Relaxed point defects in InBO3 (R-3c)

Each is one defect in a periodic cell, named by the atoms that it adds and removes. Nearby atoms may have rearranged, and its site needn't be the most stable one. Unless it was free, the lattice is the bulk crystal's, which may come from another functional.

One O vacancy (B16In16O47, charge +2), loosely relaxed in r2SCAN:
79
Lattice="-4.8408 -8.3846 0 -9.6816 0 0 -4.8408 -2.7949 -10.3415" pbc="T T T"
In -4.84 -2.797 -10.309
B -9.656 -5.638 -9.154
O -8.931 -6.797 -9.102
O -11.025 -5.692 -9.15
O -9.033 -4.419 -9.132
B -16.938 -9.82 -8.971
O -13.472 -9.809 -9.031
B -12.096 -9.798 -8.997
O -16.271 -8.621 -9.039
O -11.408 -8.604 -9.02
O -13.816 -6.796 -9.047
B -14.51 -5.606 -9.035
O -6.205 -5.608 -9.041
O -13.815 -4.409 -9.02
O -11.386 -2.623 -8.989
O -8.633 -9.882 -8.86
O -6.543 -2.601 -8.923
In -12 -4.348 -7.906
In -14.528 -8.394 -7.78
In -9.659 -8.316 -7.806
In -7.383 -4.267 -7.848
O -5.447 -4.048 -6.567
B -12.1 -6.974 -6.475
O -10.724 -6.967 -6.496
B -7.259 -7.002 -6.451
O -12.795 -5.77 -6.491
O -7.964 -5.815 -6.484
O -10.409 -3.991 -6.497
B -9.71 -2.797 -6.463
O -8.324 -2.796 -6.464
B -5.385 -2.797 -6.455
O -15.249 -9.985 -6.425
O -10.3 -9.929 -6.357
O -12.805 -8.16 -6.441
O -7.956 -8.205 -6.434
O -15.565 -7.01 -6.43
In -12.226 -9.705 -5.078
In -14.498 -5.661 -5.121
In -9.686 -5.582 -5.148
In -7.159 -9.624 -5.018
O -3.792 -4.094 -4.06
B -12.097 -4.154 -3.953
O -6.539 -2.99 -4.011
O -11.047 -8.365 -3.879
B -9.67 -8.367 -3.889
O -8.977 -7.178 -3.88
O -11.429 -5.354 -3.888
O -6.566 -5.37 -3.904
O -8.629 -4.165 -3.89
B -7.254 -4.176 -3.93
O -11.386 -2.968 -3.938
O -4.135 -1.181 -3.909
B -14.499 -8.335 -3.77
O -6.185 -8.282 -3.772
O -13.772 -7.178 -3.824
O -9.035 -1.172 -3.794
In -4.836 -2.79 -2.616
In -12.059 -6.975 -2.543
In -7.272 -6.938 -2.53
In -9.688 -2.81 -2.549
O -7.934 -8.585 -1.274
O -10.365 -6.78 -1.28
O -13.137 -5.589 -1.293
B -9.684 -5.591 -1.291
O -8.312 -5.591 -1.293
B -4.831 -5.591 -1.292
O -10.366 -4.402 -1.303
O -5.529 -4.402 -1.349
O -7.933 -2.597 -1.31
O -3.093 -2.6 -1.336
O -10.716 -1.406 -1.259
B -7.254 -1.398 -1.293
O -5.876 -1.393 -1.327
B -2.413 -1.401 -1.29
O -12.776 -8.582 -1.244
O -5.528 -6.777 -1.235
In -7.272 -4.245 -0.051
In -9.685 -8.37 -0.034
In -12.059 -4.206 -0.036

One O vacancy (B16In16O47, charge +1, atomic moments summing to 0.5 μB), loosely relaxed in r2SCAN:
79
Lattice="-4.8408 -8.3846 0 -9.6816 0 0 -4.8408 -2.7949 -10.3415" pbc="T T T"
In -4.845 -2.793 -10.329
O -8.98 -6.776 -9.085
B -14.519 -5.596 -9.05
O -11.058 -5.612 -9.07
B -9.685 -5.592 -9.085
O -13.823 -4.405 -9.061
O -9.01 -4.395 -9.077
B -16.942 -9.789 -9.013
O -13.474 -9.788 -9.043
B -12.098 -9.78 -9.025
O -16.271 -8.59 -9.048
O -11.41 -8.585 -9.037
O -13.831 -6.788 -9.048
O -6.215 -5.592 -9.046
O -11.397 -2.592 -9.015
O -6.553 -2.584 -8.986
O -8.638 -9.831 -8.948
In -14.524 -8.389 -7.766
In -9.668 -8.336 -7.785
In -12.09 -4.227 -7.798
In -7.307 -4.215 -7.786
O -15.234 -9.986 -6.452
O -12.79 -8.174 -6.455
O -7.953 -8.188 -6.455
O -15.56 -6.995 -6.453
B -12.095 -6.981 -6.467
O -10.72 -6.979 -6.474
B -7.254 -6.992 -6.457
O -12.792 -5.784 -6.465
O -7.948 -5.799 -6.47
O -10.394 -3.987 -6.472
O -5.429 -4.017 -6.531
B -9.699 -2.795 -6.463
O -8.314 -2.794 -6.464
B -4.978 -2.794 -6.461
O -10.281 -9.959 -6.397
In -9.683 -5.587 -5.157
In -12.151 -9.759 -5.135
In -7.251 -9.749 -5.127
In -14.51 -5.638 -5.135
O -3.798 -4.147 -3.97
O -11.058 -8.383 -3.877
B -9.681 -8.378 -3.875
O -6.219 -8.365 -3.854
O -8.992 -7.188 -3.876
O -11.429 -5.386 -3.878
O -6.571 -5.39 -3.891
B -12.101 -4.186 -3.91
O -8.634 -4.186 -3.881
B -7.258 -4.194 -3.902
O -11.398 -3 -3.909
O -6.553 -3.007 -3.945
O -4.144 -1.187 -3.865
B -14.527 -8.383 -3.84
O -13.823 -7.201 -3.841
O -9.012 -1.197 -3.848
In -12.092 -6.988 -2.561
In -7.266 -6.975 -2.569
In -9.683 -2.807 -2.571
In -4.848 -2.799 -2.598
O -12.786 -8.586 -1.264
O -7.94 -8.586 -1.277
O -10.369 -6.782 -1.286
O -5.536 -6.782 -1.265
O -13.149 -5.591 -1.292
B -9.68 -5.591 -1.292
O -8.306 -5.591 -1.293
B -4.844 -5.591 -1.292
O -10.369 -4.399 -1.296
O -5.536 -4.399 -1.317
O -7.94 -2.594 -1.306
O -3.105 -2.593 -1.317
O -10.722 -1.4 -1.285
B -7.259 -1.398 -1.288
O -5.881 -1.395 -1.301
B -2.418 -1.399 -1.295
In -9.684 -8.375 -0.012
In -12.09 -4.192 -0.025
In -7.267 -4.204 -0.02

One In vacancy (B16In15O48, charge -3), loosely relaxed in r2SCAN:
79
Lattice="-4.8408 -8.3846 0 -9.6816 0 0 -4.8408 -2.7949 -10.3415" pbc="T T T"
In -12.101 -6.988 -10.34
O -13.499 -9.748 -9.098
O -16.216 -8.594 -9.101
O -11.443 -8.56 -9.053
O -13.859 -6.816 -9.102
O -6.234 -5.631 -9.051
O -11.374 -2.585 -9.054
B -16.953 -9.783 -9.013
B -12.101 -9.792 -9.011
O -8.985 -6.776 -9.014
B -14.52 -5.582 -9.011
O -11.057 -5.601 -9.015
B -9.683 -5.59 -9.022
O -9.005 -4.395 -9.019
O -8.583 -9.801 -8.845
O -13.879 -4.438 -8.844
O -6.59 -2.536 -8.846
In -14.522 -8.386 -7.795
In -9.697 -8.446 -7.8
In -12.15 -4.154 -7.801
In -7.204 -4.173 -7.802
O -15.23 -9.992 -6.497
O -12.78 -8.193 -6.497
O -15.564 -6.975 -6.5
B -12.088 -6.998 -6.465
O -10.71 -7.011 -6.469
B -7.263 -6.972 -6.464
O -7.941 -5.77 -6.467
O -10.398 -3.993 -6.467
B -9.698 -2.805 -6.465
O -10.339 -9.972 -6.372
O -7.956 -8.152 -6.426
O -12.765 -5.807 -6.428
O -5.562 -3.968 -6.369
O -13.149 -2.834 -6.373
O -8.329 -2.817 -6.428
B -4.842 -2.797 -6.406
In -12.101 -9.781 -5.174
In -9.683 -5.594 -5.174
In -4.842 -5.591 -5.172
In -2.423 -1.399 -5.17
O -6.216 -8.348 -3.971
O -13.803 -7.215 -3.973
O -9.026 -1.211 -3.971
B -14.524 -8.386 -3.936
O -11.037 -8.365 -3.912
B -9.668 -8.377 -3.877
O -8.967 -7.189 -3.873
O -11.424 -5.412 -3.875
O -6.602 -5.375 -3.913
B -12.103 -4.21 -3.878
O -8.656 -4.17 -3.873
B -7.277 -4.183 -3.877
O -11.408 -3.031 -3.916
O -3.802 -4.208 -3.842
O -6.586 -2.988 -3.845
O -4.138 -1.19 -3.843
In -12.162 -7.008 -2.54
In -7.213 -7.03 -2.541
In -4.84 -2.796 -2.544
In -9.671 -2.734 -2.54
O -12.777 -8.647 -1.498
O -5.487 -6.743 -1.499
O -10.781 -1.382 -1.498
O -7.99 -8.597 -1.288
O -10.36 -6.787 -1.322
O -13.131 -5.553 -1.292
B -9.682 -5.592 -1.319
O -8.308 -5.581 -1.325
B -4.845 -5.6 -1.331
O -10.38 -4.406 -1.327
O -7.924 -2.622 -1.29
B -7.265 -1.39 -1.331
B -2.411 -1.399 -1.33
O -5.507 -4.366 -1.241
O -3.149 -2.587 -1.241
O -5.867 -1.435 -1.245
In -2.425 -4.194 -0.002
In -4.842 -0.003 0.001

One In vacancy (B16In15O48, charge -2, atomic moments summing to 0.9 μB), loosely relaxed in r2SCAN:
79
Lattice="-4.8408 -8.3846 0 -9.6816 0 0 -4.8408 -2.7949 -10.3415" pbc="T T T"
O -13.505 -9.751 -9.096
O -16.224 -8.603 -9.093
O -13.864 -6.816 -9.097
O -6.233 -5.616 -9.055
O -11.395 -2.596 -9.055
B -16.948 -9.794 -9.029
B -12.106 -9.789 -9.014
O -11.445 -8.563 -9.043
O -8.983 -6.782 -9.022
B -14.524 -5.585 -9.022
O -11.056 -5.607 -9.02
B -9.681 -5.594 -9.029
O -9.004 -4.397 -9.03
O -8.593 -9.764 -8.905
O -13.851 -4.448 -8.877
O -6.604 -2.545 -8.868
In -14.519 -8.385 -7.775
In -9.707 -8.429 -7.783
In -12.137 -4.175 -7.779
In -7.217 -4.173 -7.789
O -15.229 -9.992 -6.494
O -12.781 -8.194 -6.487
O -15.567 -6.978 -6.493
B -12.091 -6.999 -6.459
O -10.713 -7.004 -6.463
B -7.266 -6.975 -6.469
O -7.946 -5.775 -6.469
O -10.394 -3.994 -6.464
B -9.698 -2.804 -6.463
O -10.344 -9.975 -6.391
O -7.957 -8.159 -6.443
O -12.772 -5.809 -6.432
O -5.552 -3.973 -6.391
O -13.147 -2.82 -6.404
O -8.328 -2.813 -6.433
B -4.841 -2.797 -6.422
In -9.684 -5.591 -5.168
In -4.841 -5.588 -5.172
In -7.261 -1.4 -5.169
In -2.423 -1.401 -5.172
O -13.814 -7.209 -3.952
O -9.022 -1.207 -3.951
B -14.525 -8.385 -3.92
O -11.037 -8.369 -3.909
B -9.668 -8.378 -3.879
O -6.219 -8.361 -3.938
O -8.97 -7.189 -3.878
O -11.42 -5.406 -3.873
O -6.593 -5.374 -3.91
B -12.1 -4.206 -3.873
O -8.652 -4.179 -3.879
B -7.274 -4.183 -3.883
O -11.408 -3.022 -3.898
O -6.583 -2.99 -3.855
O -3.799 -4.203 -3.848
O -4.135 -1.19 -3.848
In -12.146 -7.008 -2.555
In -7.232 -7.005 -2.56
In -9.658 -2.755 -2.56
In -4.847 -2.796 -2.569
O -12.763 -8.638 -1.474
O -5.515 -6.734 -1.466
O -10.773 -1.417 -1.436
O -7.971 -8.586 -1.287
O -10.362 -6.784 -1.311
O -13.133 -5.566 -1.286
B -9.684 -5.588 -1.313
O -8.309 -5.575 -1.321
B -4.842 -5.598 -1.32
O -10.382 -4.4 -1.319
O -7.921 -2.619 -1.299
B -7.26 -1.393 -1.328
B -2.418 -1.388 -1.312
O -5.501 -4.366 -1.245
O -3.143 -2.579 -1.249
O -5.862 -1.431 -1.246
In -7.262 -4.194 -0.001
In -2.421 -4.194 -0.001
In -4.843 0 -0.001

One interstitial O atom (B16In16O49, charge -2), relaxed in r2SCAN:
81
Lattice="-4.8408 -8.3846 0 -9.6816 0 0 -4.8408 -2.7949 -10.3415" pbc="T T T"
In -7.31 -6.979 -10.336
O -13.806 -4.435 -9.194
B -16.962 -9.773 -9.074
O -13.504 -9.772 -9.053
B -12.126 -9.766 -9.081
O -8.657 -9.775 -9.102
O -11.426 -8.58 -9.059
B -14.528 -5.599 -9.108
O -6.221 -5.591 -9.121
O -11.428 -2.579 -9.138
O -6.597 -2.569 -9.126
O -16.278 -8.578 -9.007
O -13.839 -6.796 -9.045
O -9.014 -6.786 -8.986
O -11.074 -5.573 -9.042
B -9.696 -5.594 -9.02
O -9.004 -4.398 -9.047
In -12.149 -4.161 -7.795
In -7.246 -4.16 -7.801
In -9.677 -8.483 -7.714
In -14.548 -8.373 -7.722
O -5.457 -4.06 -6.789
O -13.1 -2.599 -6.807
O -12.795 -8.157 -6.468
B -12.099 -6.969 -6.471
O -10.723 -6.996 -6.504
O -7.924 -5.776 -6.482
O -10.372 -3.973 -6.513
B -9.685 -2.78 -6.474
O -8.307 -2.782 -6.464
O -15.22 -9.979 -6.441
O -10.392 -9.998 -6.397
O -7.951 -8.159 -6.419
O -15.55 -6.958 -6.433
B -7.24 -6.98 -6.443
O -12.762 -5.761 -6.438
B -4.777 -2.876 -6.241
In -9.659 -5.578 -5.262
In -12.081 -9.754 -5.155
In -4.818 -5.398 -5.155
In -2.54 -1.519 -5.184
O -4.485 -3.269 -4.892
B -14.572 -8.36 -3.945
O -6.263 -8.405 -3.924
O -11.056 -8.331 -3.855
O -13.894 -7.158 -3.939
O -8.997 -7.101 -3.88
O -11.255 -5.451 -3.894
O -6.584 -5.301 -3.858
O -8.704 -4.195 -3.885
O -9.017 -1.158 -3.918
B -9.678 -8.297 -3.815
B -7.334 -4.141 -3.824
O -11.439 -3.054 -3.848
B -11.999 -4.311 -3.669
O -6.758 -2.909 -3.701
O -4.086 -1.046 -3.699
O -13.229 -4.578 -3.189
In -4.794 -2.861 -2.738
In -7.265 -6.977 -2.632
In -12.185 -6.921 -2.601
In -9.683 -2.758 -2.604
O -12.796 -8.603 -1.365
O -7.935 -8.543 -1.26
O -10.396 -6.768 -1.307
O -5.565 -6.791 -1.327
B -9.705 -5.578 -1.31
O -8.325 -5.576 -1.305
O -10.403 -4.385 -1.312
O -7.978 -2.589 -1.279
O -3.143 -2.546 -1.252
O -10.741 -1.374 -1.335
B -7.254 -1.411 -1.332
O -5.884 -1.439 -1.321
B -2.44 -1.373 -1.287
B -4.853 -5.611 -1.209
O -5.503 -4.399 -1.236
O -13.177 -5.74 -1.022
In -14.517 -8.38 -0.033
In -7.257 -4.18 -0.005
In -4.859 -0.015 -0.042

One interstitial O atom (B16In16O49, charge -1, atomic moments summing to 0.9 μB), loosely relaxed in r2SCAN:
81
Lattice="-4.8408 -8.3846 0 -9.6816 0 0 -4.8408 -2.7949 -10.3415" pbc="T T T"
In -7.274 -6.989 -10.317
O -8.647 -9.709 -9.195
O -13.824 -4.451 -9.174
B -16.952 -9.771 -9.106
B -14.539 -5.615 -9.087
O -11.064 -5.613 -9.061
O -6.231 -5.602 -9.061
O -11.428 -2.582 -9.143
O -6.589 -2.591 -9.064
O -13.494 -9.779 -9.015
B -12.116 -9.782 -9.039
O -16.258 -8.584 -9.016
O -11.42 -8.595 -9.05
O -13.849 -6.811 -9.039
O -8.993 -6.79 -8.994
B -9.685 -5.606 -9.025
O -9.02 -4.4 -9.017
In -12.112 -4.218 -7.837
In -7.277 -4.188 -7.757
In -14.551 -8.381 -7.711
In -9.68 -8.437 -7.729
O -13.232 -2.582 -7.169
O -5.553 -4.027 -6.581
O -10.447 -9.973 -6.47
O -12.81 -8.154 -6.455
B -12.112 -6.968 -6.462
O -10.738 -6.976 -6.482
O -12.789 -5.761 -6.455
O -7.965 -5.795 -6.45
O -10.43 -3.977 -6.461
O -8.357 -2.786 -6.456
O -15.275 -9.987 -6.42
O -7.966 -8.181 -6.399
O -15.574 -6.973 -6.423
B -7.266 -6.987 -6.419
B -9.732 -2.788 -6.446
B -4.812 -2.796 -6.405
O -3.965 -2.994 -5.255
In -12.099 -9.764 -5.171
In -9.693 -5.572 -5.193
In -4.815 -5.467 -5.154
In -2.508 -1.447 -5.119
B -14.545 -8.38 -3.91
O -11.077 -8.352 -3.856
O -6.24 -8.408 -3.88
O -13.866 -7.184 -3.915
O -11.362 -5.426 -3.852
O -6.567 -5.365 -3.872
O -8.635 -4.17 -3.882
B -7.261 -4.175 -3.874
O -6.56 -2.989 -3.872
O -9.003 -1.187 -3.898
B -9.702 -8.313 -3.778
O -9.02 -7.114 -3.85
O -11.444 -3.042 -3.777
B -12.086 -4.262 -3.706
O -4.117 -1.059 -3.623
O -3.741 -4.439 -3.439
In -12.158 -6.986 -2.577
In -7.265 -6.993 -2.599
In -9.682 -2.785 -2.579
In -4.819 -2.792 -2.575
O -12.816 -8.622 -1.331
O -10.39 -6.786 -1.291
O -5.537 -6.785 -1.319
B -9.699 -5.597 -1.296
O -8.32 -5.601 -1.297
B -4.838 -5.598 -1.25
O -10.382 -4.399 -1.285
O -7.938 -2.62 -1.319
O -10.727 -1.395 -1.299
B -7.265 -1.416 -1.304
O -5.892 -1.412 -1.273
O -7.917 -8.556 -1.221
O -13.146 -5.654 -1.171
O -5.514 -4.399 -1.234
O -3.128 -2.56 -1.209
B -2.421 -1.385 -1.249
In -9.675 -8.382 -0.002
In -7.282 -4.215 0
In -0.013 -0.006 -0.011

One interstitial B atom (B17In16O48, charge +3), loosely relaxed in r2SCAN:
81
Lattice="-4.8408 -8.3846 0 -9.6816 0 0 -4.8408 -2.7949 -10.3415" pbc="T T T"
In -14.52 -11.155 -10.313
In -9.689 -11.162 -10.32
In -16.921 -7.008 -10.315
B -16.95 -9.775 -9.082
O -8.637 -9.779 -9.086
O -16.263 -8.588 -9.086
O -13.854 -6.776 -9.081
O -8.985 -6.785 -9.067
O -11.067 -5.613 -9.072
B -9.693 -5.607 -9.061
O -11.394 -2.561 -9.063
O -13.453 -9.818 -9.043
B -12.077 -9.796 -9.025
O -11.421 -8.592 -9.034
B -14.525 -5.569 -9.024
O -6.225 -5.565 -9.008
O -13.854 -4.369 -8.973
O -9.036 -4.395 -9.042
O -6.542 -2.604 -8.982
In -14.531 -8.451 -7.874
In -9.651 -8.413 -7.819
In -7.337 -4.205 -7.783
In -12.023 -4.135 -7.828
O -15.617 -7.058 -6.613
B -12.023 -6.973 -6.575
O -12.67 -5.752 -6.603
O -10.367 -10.023 -6.469
O -10.677 -7.044 -6.51
B -7.317 -6.995 -6.5
O -13.079 -2.751 -6.513
O -15.15 -9.967 -6.436
O -8.004 -8.176 -6.441
O -12.867 -8.069 -6.428
O -7.945 -5.777 -6.44
O -10.343 -3.967 -6.412
B -9.636 -2.785 -6.414
O -8.245 -2.802 -6.4
B -4.737 -2.733 -6.394
O -5.386 -3.977 -5.999
In -14.264 -6.188 -5.399
In -16.916 -9.741 -5.19
In -12.123 -9.672 -5.209
In -9.747 -5.611 -5.189
B -5.437 -4.027 -4.556
O -6.339 -5.204 -4.139
O -11.685 -5.39 -4.01
B -12.285 -4.169 -3.96
O -4.098 -4.11 -3.953
O -6.423 -3.042 -3.965
B -9.678 -8.364 -3.874
O -6.217 -8.385 -3.853
O -11.058 -8.346 -3.894
O -8.982 -7.16 -3.875
B -7.3 -4.194 -3.913
O -9.02 -1.296 -3.867
B -14.527 -8.486 -3.788
O -13.81 -7.302 -3.767
O -8.611 -4.242 -3.83
O -11.6 -3.008 -3.847
O -4.158 -1.183 -3.842
In -7.279 -7.057 -2.514
In -12.082 -6.981 -2.507
In -9.754 -2.825 -2.547
In -4.766 -2.615 -2.32
O -13.163 -5.52 -1.354
O -5.567 -4.358 -1.371
O -12.851 -8.578 -1.288
O -10.334 -6.803 -1.313
O -5.548 -6.743 -1.311
B -9.663 -5.604 -1.328
O -8.284 -5.582 -1.341
B -4.856 -5.549 -1.34
O -10.392 -4.436 -1.344
O -7.954 -2.597 -1.343
O -10.695 -1.363 -1.29
B -7.323 -1.38 -1.284
O -7.957 -8.615 -1.246
O -3.034 -2.593 -1.203
B -2.376 -1.387 -1.228
O -5.941 -1.324 -1.241
In -7.276 -4.197 -0.015

One interstitial B atom (B17In16O48, charge +2, atomic moments summing to 0.8 μB), loosely relaxed in r2SCAN:
81
Lattice="-4.8408 -8.3846 0 -9.6816 0 0 -4.8408 -2.7949 -10.3415" pbc="T T T"
In -9.695 -11.165 -10.313
In -16.918 -6.981 -10.317
In -9.658 -2.79 -10.313
B -16.938 -9.779 -9.097
O -13.442 -9.809 -9.056
O -8.624 -9.789 -9.082
O -16.255 -8.595 -9.121
O -13.87 -6.782 -9.137
O -8.965 -6.78 -9.06
B -14.519 -5.568 -9.051
O -11.036 -5.59 -9.112
B -9.667 -5.597 -9.067
O -11.376 -2.56 -9.066
B -12.067 -9.789 -9.02
O -11.413 -8.583 -9.028
O -6.219 -5.546 -9.033
O -13.842 -4.372 -9
O -8.996 -4.391 -9.029
O -6.536 -2.598 -8.968
In -14.529 -8.442 -7.884
In -9.633 -8.414 -7.822
In -12.025 -4.128 -7.843
In -7.297 -4.213 -7.741
O -12.636 -5.808 -6.769
O -15.63 -7.067 -6.698
B -11.986 -6.998 -6.644
O -15.162 -9.967 -6.459
O -10.359 -9.985 -6.47
O -10.641 -7.066 -6.508
B -7.312 -7.008 -6.523
O -13.105 -2.773 -6.494
O -8.002 -8.191 -6.438
O -12.833 -8.095 -6.446
O -7.95 -5.791 -6.438
O -10.35 -3.963 -6.422
B -9.643 -2.781 -6.428
O -8.256 -2.796 -6.417
B -4.769 -2.723 -6.369
O -5.467 -3.926 -5.99
In -14.192 -6.274 -5.401
In -16.922 -9.76 -5.188
In -12.106 -9.69 -5.193
In -9.759 -5.603 -5.191
B -5.471 -4.093 -4.549
O -11.755 -5.394 -4.047
O -6.428 -5.2 -4.05
B -12.342 -4.167 -3.962
O -6.463 -3.035 -3.954
O -11.056 -8.332 -3.884
B -9.675 -8.339 -3.87
O -8.985 -7.133 -3.864
B -7.352 -4.165 -3.867
O -4.141 -4.021 -3.914
O -9.031 -1.353 -3.881
O -6.219 -8.424 -3.843
O -8.672 -4.216 -3.824
O -11.623 -3.023 -3.835
O -4.152 -1.15 -3.841
B -14.528 -8.539 -3.737
O -13.805 -7.387 -3.632
In -7.239 -7.014 -2.558
In -12.074 -6.976 -2.492
In -9.772 -2.836 -2.541
In -4.773 -2.606 -2.349
O -7.933 -8.58 -1.255
O -10.321 -6.81 -1.304
O -5.548 -6.726 -1.267
B -9.658 -5.607 -1.326
O -8.282 -5.575 -1.34
O -13.155 -5.516 -1.335
B -4.848 -5.537 -1.312
O -10.403 -4.448 -1.35
O -5.549 -4.345 -1.339
O -7.951 -2.594 -1.343
O -10.689 -1.358 -1.289
B -7.315 -1.382 -1.265
O -12.831 -8.578 -1.241
O -3.043 -2.56 -1.189
B -2.373 -1.363 -1.231
O -5.931 -1.321 -1.236
In -7.259 -4.183 -0.012

One interstitial In atom (B16In17O48, charge +3), loosely relaxed in r2SCAN:
81
Lattice="-4.8408 -8.3846 0 -9.6816 0 0 -4.8408 -2.7949 -10.3415" pbc="T T T"
In -16.914 -7.061 -10.3
In -12.144 -6.996 -10.324
In -9.685 -2.781 -10.28
O -13.732 -4.495 -9.234
O -6.639 -2.582 -9.188
B -12.114 -9.755 -9.089
O -11.421 -8.568 -9.054
O -8.954 -6.743 -9.058
B -14.503 -5.622 -9.105
O -6.198 -5.604 -9.097
O -13.5 -9.757 -9.043
O -13.852 -6.839 -9.035
O -11.044 -5.639 -9.018
B -9.672 -5.565 -9.047
O -9.008 -4.372 -9.041
O -11.478 -2.656 -9.005
O -16.515 -8.685 -8.912
B -17.062 -9.927 -8.846
O -8.838 -10.11 -8.613
In -14.587 -8.403 -7.817
In -12.069 -4.276 -7.751
In -7.224 -4.178 -7.842
In -9.76 -8.13 -7.747
B -4.553 -2.398 -7.326
O -5.259 -3.715 -7.096
O -10.28 -9.82 -6.618
O -15.09 -9.979 -6.462
O -15.601 -7.006 -6.509
B -7.304 -6.943 -6.464
O -7.932 -5.723 -6.463
B -9.612 -2.825 -6.458
O -12.967 -2.636 -6.54
O -12.889 -8.067 -6.428
O -8.014 -8.109 -6.397
B -12.171 -6.898 -6.404
O -10.807 -6.878 -6.4
O -12.865 -5.701 -6.36
O -10.326 -3.992 -6.441
O -8.222 -2.829 -6.435
In -16.762 -9.671 -5.196
In -12.27 -9.659 -5.22
In -14.516 -5.983 -5.063
In -9.667 -5.593 -5.124
In -4.866 -2.979 -5.139
O -11.081 -8.463 -3.894
B -9.71 -8.455 -3.893
O -9.01 -7.281 -3.855
O -6.548 -5.43 -3.927
B -7.262 -4.257 -3.888
B -12.096 -4.23 -3.856
O -11.466 -3.023 -3.901
O -6.559 -3.025 -3.927
O -4.182 -1.318 -3.908
O -6.187 -8.338 -3.846
O -11.421 -5.416 -3.805
O -3.847 -4.278 -3.844
O -8.615 -4.246 -3.824
O -9.051 -1.307 -3.839
B -14.505 -8.478 -3.742
O -13.745 -7.331 -3.723
In -12.043 -7.027 -2.476
In -7.308 -7.033 -2.527
In -9.716 -2.887 -2.546
In -4.869 -2.795 -2.226
O -7.913 -2.648 -1.363
O -10.753 -1.423 -1.381
O -8.028 -8.68 -1.345
O -12.843 -8.621 -1.27
O -5.557 -6.847 -1.282
B -9.672 -5.622 -1.258
O -8.303 -5.614 -1.291
O -5.571 -4.48 -1.258
B -7.311 -1.42 -1.262
B -2.438 -1.446 -1.312
O -10.361 -6.811 -1.22
O -13.168 -5.669 -1.183
B -4.86 -5.668 -1.242
O -10.373 -4.44 -1.247
O -3.071 -2.671 -1.239
O -5.93 -1.355 -1.202
In -9.751 -0.103 -0.056

One interstitial In atom (B16In17O48, charge +1), loosely relaxed in r2SCAN:
81
Lattice="-4.8408 -8.3846 0 -9.6816 0 0 -4.8408 -2.7949 -10.3415" pbc="T T T"
In -14.553 -11.157 -10.29
In -16.92 -7.049 -10.284
In -12.14 -6.969 -10.331
O -13.655 -4.581 -9.407
O -6.705 -2.573 -9.321
B -14.479 -5.651 -9.164
O -13.528 -9.761 -9.052
B -12.145 -9.752 -9.139
O -13.864 -6.883 -9.074
O -6.172 -5.604 -9.097
O -11.451 -8.568 -9.046
O -8.929 -6.732 -8.986
O -11.024 -5.637 -9.017
B -9.654 -5.56 -9.021
O -9.004 -4.357 -9.025
O -11.51 -2.644 -9.024
B -17.051 -9.879 -8.864
O -16.447 -8.669 -8.931
O -8.809 -9.999 -8.635
In -7.196 -4.162 -7.855
In -14.544 -8.425 -7.782
In -12.107 -4.277 -7.761
In -9.809 -8.142 -7.726
O -5.192 -3.606 -7.499
B -4.568 -2.372 -7.335
O -10.292 -9.855 -6.581
O -15.124 -10.014 -6.458
O -15.631 -7.127 -6.53
B -7.32 -6.989 -6.491
O -12.867 -5.806 -6.543
O -10.323 -4.024 -6.471
B -9.627 -2.846 -6.464
O -8.231 -2.835 -6.465
O -12.986 -2.652 -6.543
O -12.829 -8.157 -6.441
O -8.066 -8.129 -6.421
B -12.152 -6.955 -6.442
O -7.888 -5.737 -6.442
O -10.782 -6.923 -6.349
In -16.837 -9.696 -5.189
In -12.172 -9.735 -5.197
In -4.875 -3.375 -5.21
In -14.664 -5.919 -5.128
In -9.655 -5.587 -5.116
O -4.22 -1.354 -3.979
O -11.084 -8.46 -3.861
B -9.71 -8.485 -3.914
O -6.2 -8.336 -3.871
O -9.002 -7.31 -3.872
O -11.362 -2.976 -3.906
O -9.019 -1.246 -3.865
B -14.508 -8.434 -3.807
O -13.784 -7.265 -3.801
O -11.383 -5.377 -3.8
O -8.672 -4.177 -3.843
O -6.579 -3.014 -3.845
B -12.032 -4.16 -3.696
B -7.309 -4.228 -3.748
O -6.654 -5.406 -3.62
O -3.687 -4.158 -3.418
In -9.699 -2.807 -2.554
In -12.084 -6.986 -2.534
In -7.322 -7.042 -2.493
In -4.84 -2.783 -2.279
O -8.064 -8.67 -1.362
O -7.885 -2.648 -1.421
O -10.765 -1.38 -1.364
O -12.834 -8.619 -1.312
O -10.391 -4.407 -1.262
B -7.296 -1.413 -1.299
B -2.448 -1.42 -1.264
O -10.399 -6.786 -1.234
O -5.554 -6.835 -1.248
B -4.852 -5.659 -1.178
B -9.7 -5.599 -1.247
O -8.335 -5.613 -1.235
O -5.918 -1.37 -1.199
O -13.16 -5.727 -1.083
O -5.509 -4.446 -1.142
O -3.096 -2.615 -1.116
In -9.715 -0.089 -0.022
